Relaxed structures: amorphous Ge37Ga6Te57

A learned potential made each cell by melting and quenching, and DFT then relaxed it at 0 K.

A cell of the glass, with its volume free (6 Ga, 37 Ge and 57 Te atoms), relaxed in r2SCAN+rVV10:
100
Lattice="14.7394 0 0 0 14.7394 0 0 0 14.7394" pbc="T T T"
Ge 13.027 1.497 0.196
Ge 6.784 9.474 0.288
Te 10.573 9.088 0.391
Te 3.673 12.171 0.529
Te 0.16 14.464 0.468
Ge 14.041 3.734 0.87
Te 8.35 3.258 1.002
Ga 2.019 6.367 1.007
Te 10.944 12.833 0.965
Ge 4.489 9.74 1.077
Te 4.186 4.966 1.547
Te 14.579 10.536 1.53
Ge 6.085 13.569 2.149
Te 4.781 1.277 2.228
Te 7.934 10.799 2.205
Te 1.175 2.576 2.427
Te 12.576 5.348 2.414
Te 11.652 1.287 2.509
Ge 10.504 3.679 2.565
Ge 13.716 13.073 2.557
Te 0.695 6.912 3.202
Te 4.227 8.934 3.492
Te 8.325 14.592 3.535
Ge 6.95 2.299 3.594
Te 8.202 6.886 3.594
Ga 6.806 9.173 3.918
Ge 1.517 4.572 4.133
Ge 14.06 1.491 4.264
Te 4.127 4.838 4.334
Te 0.949 13.964 4.342
Te 4.773 12.881 4.647
Ge 3.807 0.758 4.771
Ge 10.682 6.714 4.94
Te 11.401 9.561 4.925
Te 9.752 3.725 5.149
Te 11.822 13.124 5.298
Te 0.534 10.492 5.507
Ge 6.898 14.041 5.757
Ge 7.781 5.493 5.903
Ge 11.896 0.927 6.092
Te -0.001 3.612 6.067
Te 5.987 1.717 6.234
Te 7.116 10.403 6.178
Ge 14.276 12.953 6.508
Ge 13.367 9.157 6.756
Ge 9.486 9.66 6.832
Te 14.196 6.67 6.983
Te 3.758 8.706 7.04
Te 9.681 7.049 7.505
Te 2.824 13.091 7.548
Ge 2.093 10.595 7.679
Te 9.636 1.083 7.775
Ge 1.353 1.811 7.756
Te 3.431 4.768 7.937
Ga 1.98 7.015 7.87
Ge 8.314 13.566 7.884
Te 13.652 0.634 8.219
Te 9.869 11.526 8.656
Te 13.016 10.172 9.123
Te 7.119 3.598 9.203
Te 11.127 4.332 9.325
Te 4.114 1.039 9.52
Ge 5.222 5.3 9.873
Te 5.991 7.775 9.897
Ge 11.56 1.474 10.017
Te 0.995 3.481 10.016
Ge 3.031 13.429 10.125
Ge 13.607 7.536 10.177
Ge 1.728 10.212 10.18
Te 7.182 13.741 10.221
Te 1.648 7.587 10.447
Te 4.134 11.134 10.817
Ge 6.554 1.548 11.006
Te 9.999 8.392 11.138
Ge 9.139 4.75 11.164
Te 0.727 13.832 11.278
Ga 3.076 2.534 11.446
Ge 12.88 4.949 11.358
Te 11.53 13.659 11.58
Te 9.229 2.088 11.725
Te 13.758 2.397 11.765
Ga 7.507 8.005 12.015
Ge 0.444 11.39 12.002
Te 4.334 4.713 12.221
Ge 12.773 10.818 12.156
Te 7.093 10.635 12.732
Ge 9.904 10.655 12.792
Te 13.806 8.306 12.863
Ga 11.361 7.48 13.244
Te 11.126 4.927 13.425
Te 3.296 1.058 13.532
Ge 5.795 1.994 13.566
Te 0.755 4.968 13.893
Ge 11.293 14.708 13.901
Te 7.164 14.329 14.088
Ge 9.154 1.234 14.217
Te 2.885 8.444 14.173
Ge 1.615 10.84 14.251
Te 7.364 6.999 14.426
Ge 12.451 10.948 14.659

A cell of the glass, with its volume free (6 Ga, 37 Ge and 57 Te atoms), relaxed in r2SCAN+rVV10:
100
Lattice="14.6126 0 0 0 14.6126 0 0 0 14.6126" pbc="T T T"
Ge 1.205 9.544 0.234
Te 6.666 10.978 0.204
Te 6.148 6.973 0.341
Te 12.343 7.78 0.299
Te 9.632 0.704 0.765
Ga 5.135 0.911 0.805
Te 2.537 1.386 0.832
Te 9.558 5.019 1.012
Ge 12.213 1.651 1.32
Te 3.343 10.479 1.407
Ge 14.173 8.778 1.849
Te 6.019 3.233 1.89
Ga 8.619 2.826 2.111
Ge 3.015 6.592 2.101
Ga 10.954 10.999 2.301
Te 9.649 8.625 2.633
Ga 7.691 10.45 2.575
Te 5.446 14.063 2.944
Te 0.52 6.818 3.197
Te 13.361 10.822 3.269
Te 9.067 12.603 3.326
Ge 3.602 8.738 3.44
Te 1.537 13.656 3.44
Ge 3.272 1.154 3.583
Te 12.365 0.107 3.682
Te 3.131 4.685 4.03
Te 7.309 6.069 4.019
Ge 11.903 2.726 4.33
Ge 3.604 12.09 4.326
Te 5.846 10.043 4.412
Te 0.158 2.939 4.505
Te 8.924 2.145 4.587
Te 11.199 5.949 5.054
Te 2.063 10.005 5.201
Ge 5.188 5.462 5.32
Ge 9.841 8.295 5.306
Ge 0.028 0.224 5.41
Ge 8.723 4.529 6.017
Te 11.397 10.221 6.202
Ge 8.714 12.417 6.172
Ge 7.384 8.114 6.261
Te 6.745 14.318 6.447
Ge 4.45 13.126 6.495
Ge 11.714 1.973 6.778
Te 14.601 7.686 6.808
Ge 14.571 3.985 6.937
Te 4.508 7.481 6.929
Te 14.234 12.205 7.132
Te 10.727 14.166 7.065
Te 2.895 0.505 7.179
Te 5.89 3.613 7.154
Ge 12.709 5.936 7.376
Te 2.534 4.139 7.582
Te 7.517 10.283 7.983
Te 13.914 1.696 8.303
Te 10.246 3.522 8.344
Te 3.671 11.227 8.397
Ga 1.685 13.146 8.424
Te 8.213 6.567 8.483
Ge 10.087 10.004 8.505
Ge 5.736 5.842 8.615
Ge 12.908 13.64 9.019
Ge 9.043 1.193 9.106
Ge 1.014 7.863 9.254
Te 11.162 7.699 9.504
Te 6.991 13.248 10.027
Ga 2.533 4.333 10.182
Te 0.208 5.488 10.34
Te 10.811 11.831 10.252
Te 6.99 2.715 10.41
Te 13.388 9.113 10.388
Ge 12.489 3.237 10.545
Ge 5.011 11.637 10.687
Te 0.639 13.717 10.727
Te 4.546 5.852 10.946
Ge 5.312 0.6 11.153
Te 10.844 0.904 11.233
Te 6.079 9.296 11.24
Ge 1.373 11.168 11.449
Te 2.333 2.333 11.946
Ge 8.885 12.77 11.985
Te 11.552 5.398 12.194
Ge 14.224 2.614 12.537
Ge 8.087 10.438 12.624
Te 7.971 4.021 12.72
Te 9.402 8.216 12.674
Te 3.525 12.329 12.672
Ge 14.095 6.61 12.846
Ge 11.746 9.636 13.022
Te 2.127 7.887 13.058
Ge 9.944 2.273 13.281
Te 6.56 0.098 13.449
Te 14.611 11.505 13.727
Ge 4.75 9.034 13.845
Te 13.574 0.478 13.951
Ge 2.769 3.788 14.216
Ge 5.464 4.531 14.158
Ge 11.557 3.832 14.405
Te 10.709 11.73 14.397
Te 14.585 4.431 14.535

A cell of the glass, with its volume free (6 Ga, 37 Ge and 57 Te atoms), relaxed in r2SCAN+rVV10:
100
Lattice="14.6061 0 0 0 14.6061 0 0 0 14.6061" pbc="T T T"
Ge 13.66 4.056 0.02
Ge 10.655 0.967 0.185
Ge 8.14 3.644 0.163
Te 2.285 6.909 0.199
Ge 9.686 7.946 0.802
Te 3.103 11.122 0.986
Ge 5.859 6.565 1.196
Ge 14.073 8.063 1.341
Ge 6.344 10.441 1.353
Te 0.711 2.389 1.483
Te 11.437 3.986 1.536
Te 9.035 10.408 1.809
Ge 13.638 0.177 2.074
Te 8.934 0.332 2.349
Ge 8.835 3.158 2.657
Ge 3.966 1.214 2.809
Te 7.973 6.489 2.782
Te 11.658 8.057 2.795
Te 3.958 7.104 2.914
Te 5.875 3.187 3.002
Te 11.863 12.015 3.061
Te 0.742 9.555 3.344
Te 1.214 13.593 3.332
Ga 12.259 5.569 3.443
Te 0.301 5.462 3.622
Te 5.289 13.657 3.682
Ge 10.766 14.127 4.136
Ga 14.134 11.763 4.334
Te 12.65 1.268 4.429
Ge 8.953 10.544 4.519
Ge 6.051 7.33 4.552
Te 6.257 10.069 4.566
Te 2.641 2.361 4.943
Ge 0.41 7.582 5.088
Te 6.818 2.664 5.632
Ge 6.817 14.582 5.556
Ge 0.879 0.331 5.776
Te 11.678 4.773 5.824
Ge 9.115 5.336 5.817
Te 9.557 8.178 5.844
Te 3.11 11.208 5.895
Ge 9.201 13.906 6.162
Te 2.709 7.393 6.304
Te 12.985 8.264 6.616
Ga 4.443 2.218 6.824
Te 13.94 12.353 6.893
Te 5.897 6.526 7.1
Ge 2.666 13.494 7.1
Te 9.824 1.467 7.441
Ge 1.267 4.327 7.408
Te 6.464 10.684 7.413
Ga 7.697 8.299 7.707
Ge 2.34 9.582 7.749
Te 5.197 14.451 7.782
Ge 8.835 12.092 7.857
Ge 14.453 9.977 7.954
Te 10.759 10.547 8.443
Te 14.603 2.124 8.542
Ge 9.132 5.258 8.466
Te 3.722 3.837 8.699
Te 0.543 6.27 9.308
Te 11.499 4.515 9.453
Te 1.813 12.933 9.578
Ge 12.547 7.003 9.845
Te 7.518 3.674 9.877
Te 8.86 7.52 9.947
Te 12.379 14.036 9.929
Ge 10.057 0.785 10.015
Ge 2.425 1.706 9.98
Ge 3.547 9.335 9.973
Te 8.333 13.305 10.155
Te 4.318 6.96 10.482
Te 13.532 10.467 10.496
Te 5.529 10.924 10.645
Ge 14.181 3.767 10.705
Ge 10.797 11.911 10.888
Ge 3.824 12.854 11.37
Te 5.009 0.626 11.529
Ge 9.831 3.075 11.499
Ge 7.198 5.887 11.593
Ge 1.701 6.831 11.938
Te 1.777 9.733 11.939
Te 2.002 3.417 12.157
Ga 12.899 14.335 12.512
Te 13.248 6.643 12.583
Te 12.57 2.377 12.726
Ge 12.516 9.121 12.706
Te 9.984 9.426 12.816
Te 0.721 13.665 13.218
Te 9.421 5.405 13.256
Te 8.338 1.44 13.355
Te 10.968 13.101 13.748
Ga 1.619 1.39 13.834
Ge 3.476 9.033 13.949
Ge 4.3 12.688 13.88
Te 6.213 8.481 13.992
Te 6.86 12.386 14.193
Te 4.246 0.732 14.334
Te 5.546 4.304 14.505
Te 13.734 10.395 14.582

A cell of the glass, with its volume free (6 Ga, 37 Ge and 57 Te atoms), relaxed in r2SCAN+rVV10:
100
Lattice="14.6067 0 0 0 14.6067 0 0 0 14.6067" pbc="T T T"
Te 12.078 1.648 0.014
Te 4.5 9.457 0.075
Ge 8.412 1.976 0.213
Te 0.466 5.131 0.171
Ge 12.957 10.434 0.164
Ge 10.466 3.728 0.301
Ge 2.883 3.659 0.598
Te 7.812 5.959 0.661
Te 0.596 8.954 0.795
Te 6.518 13.08 0.756
Ge 0.088 14.016 0.883
Ge 9.058 10.88 1.346
Te 2.372 12.528 1.46
Te 3.895 6.35 1.741
Te 11.17 9.042 1.738
Ge 5.185 10.753 2.332
Ga 13.899 4.651 2.455
Te 11.294 5.113 2.55
Te 8.988 1.295 2.693
Te 7.195 8.936 2.792
Te 12.683 12.785 2.793
Ge 1.295 10.471 2.854
Ge 6.306 5.895 2.961
Ga 7.447 13.794 3.083
Te 2.806 2.732 3.294
Te 5.739 2.977 3.292
Te 14.204 2.271 3.472
Ge 2.862 5.363 3.914
Te 3.432 9.433 4.006
Ge 11.732 10.437 3.982
Te 9.328 12.172 4.1
Te 0.441 6.354 4.196
Ge 11.688 2.92 4.348
Te 5.565 13.897 4.832
Te 14.309 9.887 4.922
Ga 14.144 12.538 4.914
Te 1.874 13.644 5.041
Ge 8.028 10.016 5.053
Te 9.824 8.191 5.639
Te 8.541 4.49 5.748
Te 11.307 0.52 5.849
Ge 6.034 3.838 5.78
Ge 7.501 0.748 6.062
Ge 0.355 4.2 6.086
Te 4.338 5.86 6.084
Ge 3.754 11.327 6.106
Te 12.307 4.412 6.563
Te 6.032 9.735 6.792
Te 12.972 13.274 7.203
Te 8.423 13.205 7.533
Te 1.243 1.774 7.769
Te 5.848 2.172 7.805
Ge 1.565 13.628 7.757
Ge 12.368 1.932 7.93
Te 1.966 10.141 7.949
Ge 11.069 11.408 8.104
Ga 10.314 8.182 8.227
Te 12.812 9.195 8.32
Ge 8.234 4.271 8.428
Te 1.175 5.718 8.365
Ge 3.326 3.699 8.724
Te 6.46 6.646 8.734
Te 4.252 13.49 8.656
Ge 6.613 11.393 8.888
Te 10.466 5.788 9.317
Ge 2.963 8.045 9.367
Te 10.119 2.125 9.511
Ga 9.461 14.253 9.702
Te 8.822 9.752 9.758
Ge 13.923 6.271 10.232
Ge 5.281 4.843 10.27
Ge 0.745 1.719 10.363
Ge 2.964 11.926 10.481
Te 11.521 12.698 10.455
Ge 13.955 10.151 10.714
Te 0.434 13.732 10.651
Te 4.866 9.842 10.793
Ge 5.006 0.484 10.949
Ge 7.128 8.008 11.142
Te 3.038 2.64 11.23
Te 13.541 3.48 11.198
Te 7.671 3.817 11.531
Te 1.085 8.11 11.451
Te 7.625 13.557 11.505
Ge 9.127 6.167 11.635
Ge 10.122 11.007 12.25
Te 4.54 6.219 12.501
Te 12.108 9.126 12.478
Te 3.896 13.337 12.707
Te 11.295 5.43 13.071
Ge 5.921 11.147 13.055
Te 14.08 12.63 13.233
Te 8.239 9.431 13.53
Ge 6.29 4.647 13.623
Ga 14.176 2.857 13.723
Ge 2.14 10.799 13.897
Ge 8.435 14.198 13.915
Te 1.652 1.238 14.082
Te 10.612 12.802 14.374
Te 5.637 2.246 14.472

A cell of the glass, with its volume free (6 Ga, 37 Ge and 57 Te atoms), relaxed in r2SCAN+rVV10:
100
Lattice="14.6143 0 0 0 14.6143 0 0 0 14.6143" pbc="T T T"
Te 4.124 8.343 0.237
Te 2.38 11.824 0.232
Ga 12.778 14.482 0.313
Te 4.443 0.76 0.506
Te 6.419 4.062 0.925
Te 11.719 8.166 1.212
Te 6.324 11.849 1.161
Te 13.323 12.011 1.155
Ge 1.756 7.417 1.256
Te 7.533 8.09 1.516
Te 8.484 0.358 1.575
Ge 10.104 2.402 1.758
Ge 9.6 9.833 1.799
Ge 4.134 10.539 1.781
Ge 3.938 3.371 1.874
Ge 0.319 2.011 2.427
Te 14.252 4.878 2.641
Te 12.264 1.122 2.683
Ge 4.104 13.73 2.673
Te 3.611 6.109 2.921
Te 0.435 9.214 2.877
Ge 11.098 12.036 2.936
Te 9.708 4.741 2.97
Te 1.418 13.876 3.491
Ge 7.812 0.013 4.076
Ge 1.375 11.27 4.21
Te 11.266 9.666 4.279
Te 5.347 0.972 4.398
Ge 12.336 4.062 4.432
Ge 1.531 5.527 4.414
Te 3.952 10.733 4.463
Te 7.96 12.072 4.511
Te 7.552 7.308 4.963
Te 12.458 13.182 5.141
Ge 8.669 4.978 5.481
Ge 4.572 7.52 5.503
Te 12.457 6.423 5.604
Te 9.53 1.2 5.662
Te 4.828 4.753 5.844
Te 2.048 3.504 6.143
Te 1.622 7.582 6.1
Te 14.002 2.436 6.201
Ge 14.48 11.816 6.212
Ge 10.872 11.229 6.324
Ge 3.497 14.185 6.443
Ge 6.986 3.629 6.837
Ge 10.455 5.76 7.07
Ge 6.61 1.097 7.207
Ge 8.315 11.82 7.178
Ga 7.458 7.389 7.658
Te 13.035 10.106 7.694
Te 5.006 12.277 7.685
Te 0.853 13.706 7.771
Ge 9.338 14.175 7.761
Ge 1.974 5.683 7.985
Te 9.937 8.111 8.208
Te 5.056 8.305 8.25
Te 4.201 1.475 8.382
Ga 13.297 3.414 8.567
Te 10.761 3.706 8.676
Te 11.771 14.305 8.738
Te 7.462 5.063 8.971
Ge 4.443 5.721 9.046
Te 14.188 5.927 9.154
Ga 12.021 11.858 9.497
Te 8.225 1.23 9.582
Te 2.031 9.902 9.683
Ga 4.791 13.865 9.751
Te 9.577 11.035 10.01
Ga 1.221 12.329 9.98
Te 13.995 1.78 10.489
Te 1.767 3.166 10.562
Ge 14.201 9.276 10.789
Te 7.013 13.829 11.131
Te 3.102 6.777 11.312
Te 13.658 11.954 11.53
Te 2.81 13.793 11.543
Te 11.436 7.34 11.633
Te 5.196 3.096 11.675
Ge 0.722 5.415 11.675
Ge 9.543 9.085 11.734
Te 5.432 10.917 11.817
Te 7.336 7.597 12.011
Te 8.797 3.803 12.438
Ge 2.752 9.798 12.813
Ge 2.858 2.019 12.905
Te 10.976 0.37 13.097
Ge 4.735 5.312 13.181
Te 0.223 8.528 13.369
Ge 6.86 2.095 13.648
Te 9.373 10.835 13.701
Ge 4.613 12.855 13.653
Ge 6.89 9.793 13.913
Ge 12.579 10.045 13.93
Ge 10.619 2.766 13.972
Ge 10.797 6.464 14.008
Te 12.578 4.481 14.076
Ge 8.227 6.066 14.141
Te 0.188 1.486 14.4
Te 2.466 4.378 14.409
